Relaxed structures from a DFT study of one Ar atom on free-standing monolayer h-BN with a four-atom hole (one N and its three neighbours) whose 6 rim atoms each carry one H

They can include metastable forms, forms that only their symmetry keeps from distorting, and reference structures, such as a clean host or a free molecule. Many lattices were held, and may come from another functional. Learned potentials proposed many of the starting structures, and made any amorphous part.

A sheet (33 B, 6 H and 35 N atoms), relaxed in r2SCAN+rVV10:
74
Lattice="14.9898 0 0 -7.4949 12.9816 0 0 0 14" pbc="T T F"
H 1.266 1.392 5.68
H 13.704 1.281 6.101
N 1.256 2.325 6.063
N -1.259 2.261 6.344
B -0.004 2.956 6.329
B 2.512 2.921 6.443
N 3.743 2.166 6.616
B 12.499 2.887 6.745
N 2.51 4.346 6.682
N 0.004 4.358 6.662
B 1.258 5.065 6.735
B 3.758 0.724 6.788
B 6.257 0.719 6.837
N 6.252 2.163 6.838
B 4.998 2.884 6.76
N 5.005 4.327 6.846
B -1.245 5.056 6.827
B 3.756 5.053 6.844
N -2.486 12.979 6.817
B 7.504 2.881 6.933
N -2.491 4.328 6.871
N -1.244 6.492 6.944
N 1.256 6.496 6.892
B 0.005 7.212 6.941
N -1.238 10.814 6.95
H 7.944 11.275 6.858
B -2.483 11.536 6.923
N 0.011 12.979 6.907
B 8.754 0.716 6.985
N 11.275 2.144 6.997
N 8.758 2.159 6.979
B 10.015 2.872 6.994
N 7.503 4.323 6.992
N 10.005 4.318 7.008
B 6.252 5.045 6.991
B 11.252 5.043 7.002
N 3.753 6.488 6.989
B -2.491 7.207 7.027
B 2.503 7.21 6.988
N -2.489 8.646 7.034
N 0.005 8.652 6.988
B -1.243 9.372 6.99
B 1.252 9.371 7.036
N -6.184 10.785 7.033
N -3.72 10.802 6.997
N 1.252 10.813 7.036
B -4.963 11.52 7
B 0.008 11.536 6.955
N -4.936 12.945 6.969
H 1.704 0.466 7.147
B 8.752 5.043 7.053
N -3.739 6.483 7.078
N 6.25 6.484 7.137
N 8.748 6.486 7.149
B 4.997 7.203 7.136
N 2.497 8.646 7.085
B -3.737 9.364 7.067
N 2.501 12.975 7.118
B 11.243 0.714 7.249
B 7.496 7.211 7.226
B 10.001 7.204 7.15
N -4.988 8.645 7.174
B 3.737 9.36 7.246
B 8.747 9.366 7.207
B 2.493 11.532 7.158
N 4.986 8.635 7.301
N 3.723 10.799 7.325
N 7.491 8.657 7.375
B 6.22 9.345 7.547
B 4.931 11.506 7.664
N 4.905 12.941 7.654
H 13.234 0.472 7.901
N 6.108 10.729 7.932
H 6.918 11.185 8.32

A sheet (1 Ar, 33 B, 6 H and 35 N atoms), relaxed in r2SCAN+rVV10:
75
Lattice="14.9898 0 0 -7.4949 12.9816 0 0 0 14" pbc="T T F"
H 1.288 1.409 5.071
H 13.723 1.296 5.484
N 1.277 2.338 5.462
N -1.242 2.275 5.731
B 0.016 2.967 5.729
B 2.531 2.93 5.856
N 3.762 2.173 6.032
B 12.518 2.896 6.145
N 0.023 4.365 6.078
N 2.529 4.353 6.106
N 5.029 0.005 6.236
B 3.777 0.731 6.197
B 5.017 2.891 6.181
B -1.226 5.064 6.245
B 1.277 5.072 6.16
H 7.965 11.279 6.245
N 7.525 0.004 6.329
B 6.276 0.726 6.259
N 6.27 2.17 6.259
N -2.472 4.336 6.283
N 5.024 4.334 6.27
B 3.775 5.059 6.271
N 1.275 6.502 6.322
B -2.464 11.543 6.341
B 8.773 0.723 6.402
N 8.777 2.166 6.396
N 11.295 2.152 6.398
B 7.523 2.888 6.353
B 10.035 2.879 6.405
N 7.522 4.33 6.412
N 10.024 4.325 6.422
B 11.272 5.05 6.417
B 6.271 5.052 6.415
N -1.224 6.498 6.369
N 3.772 6.494 6.418
B -2.472 7.213 6.448
B 0.024 7.219 6.369
B 2.522 7.216 6.418
N 0.024 8.659 6.416
B -1.224 9.379 6.415
N -6.164 10.789 6.425
N -3.7 10.808 6.408
N -1.218 10.821 6.374
B -4.944 11.526 6.398
B 0.028 11.543 6.379
N -4.918 12.95 6.362
N 10.016 0.001 6.529
H 1.72 0.468 6.531
B 8.771 5.05 6.47
N -3.72 6.49 6.496
N -2.47 8.653 6.455
N 2.517 8.653 6.512
B -3.717 9.371 6.481
B 1.271 9.378 6.463
N 1.271 10.82 6.46
N 6.269 6.49 6.56
N 8.767 6.493 6.565
B 5.017 7.209 6.561
B 7.516 7.218 6.643
B 10.02 7.21 6.565
N -4.969 8.651 6.585
B 8.766 9.372 6.61
B 2.513 11.539 6.575
B 11.264 0.721 6.651
N 5.006 8.642 6.721
B 3.757 9.367 6.668
N 3.742 10.806 6.741
N 7.511 8.664 6.783
B 6.241 9.353 6.956
N 4.928 12.949 7.048
B 4.953 11.514 7.067
H 13.26 0.479 7.287
N 6.131 10.74 7.333
H 6.944 11.2 7.712
Ar 0.364 1.458 8.929

A sheet (1 Ar, 33 B, 6 H and 35 N atoms), relaxed in r2SCAN+rVV10:
75
Lattice="14.9898 0 0 -7.4949 12.9816 0 0 0 14" pbc="T T F"
H 1.27 1.403 5.073
H 13.707 1.287 5.493
N 1.26 2.33 5.469
N -1.258 2.265 5.743
B -0.001 2.959 5.74
B 2.514 2.921 5.861
N 3.746 2.164 6.03
N 2.512 4.343 6.116
N 0.007 4.356 6.09
B 3.761 0.721 6.188
B 5 2.882 6.18
B 12.501 2.887 6.152
B 1.26 5.063 6.171
H 7.948 11.271 6.245
N -2.483 12.977 6.225
B 6.26 0.716 6.251
N 6.254 2.161 6.255
N -2.489 4.327 6.291
N 5.007 4.325 6.274
B 3.758 5.05 6.278
B -1.243 5.054 6.255
N 1.258 6.493 6.332
B -2.48 11.533 6.333
N -4.933 12.939 6.349
N 0.013 12.976 6.323
B 8.757 0.713 6.398
N 11.278 2.143 6.401
N 8.76 2.156 6.392
B 7.506 2.878 6.35
B 10.018 2.87 6.406
N 7.505 4.321 6.412
N 10.007 4.316 6.424
B 6.255 5.042 6.416
B 11.255 5.041 6.421
N -1.241 6.489 6.377
N 3.755 6.485 6.426
B 0.008 7.21 6.378
B 2.506 7.206 6.426
N 0.007 8.649 6.422
B -1.24 9.37 6.416
N -6.18 10.78 6.424
N -3.716 10.799 6.401
N -1.235 10.812 6.369
B -4.96 11.516 6.391
B 0.011 11.534 6.375
H 1.704 0.457 6.522
B 8.755 5.041 6.47
N -3.737 6.481 6.5
B -2.489 7.204 6.453
N -2.486 8.644 6.457
N 2.5 8.644 6.519
B -3.734 9.361 6.479
B 1.254 9.369 6.467
N 1.254 10.81 6.46
N 2.504 12.973 6.528
N 6.252 6.481 6.562
N 8.75 6.484 6.566
B 5 7.2 6.565
B 7.499 7.209 6.644
B 10.004 7.201 6.567
N -4.986 8.642 6.585
B 8.75 9.363 6.611
B 2.496 11.529 6.575
B 11.246 0.712 6.652
N 4.989 8.633 6.724
B 3.74 9.358 6.671
N 3.725 10.797 6.742
N 7.494 8.655 6.785
B 6.225 9.345 6.958
N 4.911 12.94 7.049
B 4.936 11.506 7.068
H 13.242 0.47 7.29
N 6.114 10.732 7.335
H 6.927 11.193 7.712
Ar 0.38 1.291 8.927

A sheet (1 Ar, 33 B, 6 H and 35 N atoms), relaxed in r2SCAN+rVV10:
75
Lattice="14.9898 0 0 -7.4949 12.9816 0 0 0 14" pbc="T T F"
Ar 6.552 12.05 5.056
H 1.265 1.382 6.314
H 13.708 1.276 6.737
N 1.258 2.317 6.69
N -1.257 2.256 6.975
B -0.002 2.951 6.955
B 2.514 2.916 7.065
N 3.745 2.162 7.24
N 2.512 4.343 7.295
N 0.006 4.355 7.277
B 1.26 5.062 7.346
B 3.761 0.721 7.417
B 5.001 2.881 7.379
B 12.501 2.884 7.371
B -1.243 5.053 7.444
N -2.483 12.976 7.443
B 6.26 0.716 7.459
N 6.254 2.16 7.458
N -2.489 4.325 7.493
N 5.008 4.324 7.459
B 3.759 5.05 7.453
N 1.259 6.494 7.495
B 0.008 7.21 7.548
H 7.95 11.275 7.491
B -2.48 11.533 7.548
N 0.013 12.976 7.525
B 8.756 0.713 7.603
N 11.278 2.142 7.623
N 8.76 2.156 7.6
B 7.506 2.878 7.553
B 10.017 2.869 7.618
N 7.505 4.32 7.611
N 10.007 4.315 7.631
B 6.255 5.042 7.605
B 11.255 5.04 7.623
N -1.241 6.489 7.557
N 3.756 6.485 7.589
B -2.489 7.203 7.644
B 2.506 7.207 7.587
N 0.007 8.649 7.593
B -1.24 9.369 7.604
B 1.255 9.368 7.637
N -3.716 10.799 7.626
N -1.235 10.811 7.568
N 1.254 10.81 7.643
B -4.959 11.517 7.632
B 0.011 11.533 7.57
N -4.932 12.942 7.605
B 8.755 5.04 7.673
N -3.737 6.48 7.699
N 6.252 6.481 7.746
B 5 7.2 7.738
N -2.486 8.643 7.652
N 2.501 8.644 7.68
B -3.734 9.361 7.691
N -6.179 10.782 7.663
N 2.503 12.972 7.732
H 1.708 0.461 7.783
N 8.75 6.483 7.768
B 7.499 7.208 7.841
B 10.004 7.201 7.772
N -4.985 8.641 7.798
B 3.74 9.357 7.843
B 8.75 9.362 7.83
B 2.496 11.529 7.764
B 11.244 0.71 7.871
N 4.989 8.633 7.899
N 3.726 10.796 7.925
N 7.493 8.654 7.989
B 6.222 9.341 8.155
B 4.932 11.501 8.278
N 4.904 12.936 8.279
H 13.233 0.465 8.53
N 6.107 10.724 8.548
H 6.915 11.178 8.944
